Relaxed crystal structures

Mn2CrTe3 (P6322), relaxed in r2SCAN+rVV10:
{"group": "P6_322", "cell": {"a": 7.107, "c": 6.527}, "sites": [["Mn", "2b", 0, 0, 0.25], ["Mn", "2c", "1/3", "2/3", 0.25], ["Cr", "2d", "1/3", "2/3", 0.75], ["Te", "6g", 0.6647, 0, 0]]}

MgMnTe2 (Imm2), relaxed in r2SCAN+rVV10:
{"group": "Imm2", "cell": {"a": 4.155, "b": 13.459, "c": 7.202}, "sites": [["Mn", "4d", 0, 0.1236, 0], ["Mg", "4d", 0, 0.3742, 0.0013], ["Te", "2a", 0, 0, 0.3314], ["Te", "2b", 0, 0.5, 0.3382], ["Te", "4d", 0, 0.251, 0.6681]]}

MgMn3Te4 (Fdd2), relaxed in r2SCAN+rVV10:
{"group": "Fdd2", "cell": {"a": 14.331, "b": 13.315, "c": 8.273}, "sites": [["Mg", "8a", 0, 0, 0], ["Mn", "8a", 0, 0, 0.4997], ["Mn", "16b", 0.2497, -0.002, 0.2503], ["Te", "16b", 0.1672, 0.1245, 0.9991], ["Te", "16b", 0.1663, 0.1234, 0.5014]]}

CaMn3Te4 (Fdd2), relaxed in r2SCAN+rVV10:
{"group": "Fdd2", "cell": {"a": 14.601, "b": 13.802, "c": 8.352}, "sites": [["Ca", "8a", 0, 0, 0], ["Mn", "8a", 0, 0, 0.4996], ["Mn", "16b", 0.2485, -0.0019, 0.2439], ["Te", "16b", 0.1719, 0.121, 0.9872], ["Te", "16b", 0.1638, 0.1157, 0.5003]]}

MgMn3Te4 (P-4m2), relaxed in r2SCAN+rVV10:
{"group": "P-4m2", "cell": {"a": 4.461, "c": 12.659}, "sites": [["Mg", "1a", 0, 0, 0], ["Mn", "2f", 0.5, 0.5, 0.2537], ["Mn", "1d", 0, 0, 0.5], ["Te", "2g", 0, 0.5, 0.1307], ["Te", "2g", 0, 0.5, 0.6231]]}

MgMn3Te4 (Pmma), relaxed in r2SCAN+rVV10:
{"group": "Pmma", "cell": {"a": 6.658, "b": 4.124, "c": 14.321}, "sites": [["Mg", "2a", 0, 0, 0], ["Mn", "4j", 0.0007, 0.5, 0.2532], ["Mn", "2c", 0, 0, 0.5], ["Te", "2e", 0.25, 0, 0.1709], ["Te", "2e", 0.25, 0, 0.6648], ["Te", "2f", 0.25, 0.5, 0.4181], ["Te", "2f", 0.25, 0.5, 0.9131]]}
